Relaxed point defects in NpOsB4 (Cmmm)

Each is one defect in a periodic cell, named by the atoms that it adds and removes. Nearby atoms may have rearranged, and its site needn't be the most stable one. Unless it was free, the lattice is the bulk crystal's, which may come from another functional.

One interstitial H atom (B16HNp4Os4), relaxed in r2SCAN with the lattice free:
25
Lattice="-3.7174 -4.7519 0.0073 3.7103 -4.741 -3.5499 -0.0195 -18.9922 0.0178" pbc="T T T"
Os 1.321 -23.699 -3.51
Np 3.665 -21.831 -3.511
Np -0.022 -20.87 -3.512
Os 2.287 -18.972 -3.513
Np 3.652 -12.344 -3.532
Os 2.304 -9.489 -3.514
Np 3.672 -6.615 -3.535
H 1.625 -15.876 -3.111
B -1.681 -12.719 -1.751
B -0.944 -9.491 -1.755
B 0.881 -9.468 -1.751
B 1.605 -6.226 -1.812
B -0.034 -5.604 -1.753
B -1.696 -25.227 -1.728
B -0.061 -22.85 -1.739
B -1.699 -22.25 -1.692
B -0.956 -18.956 -1.724
B 0.868 -18.976 -1.736
B 1.582 -15.751 -1.683
B -1.703 -15.734 -1.736
B -0.078 -15.091 -1.689
B -0.052 -13.353 -1.75
B 1.595 -12.716 -1.745
B 1.604 -3.219 -1.748
Os -2.362 -9.463 0.002
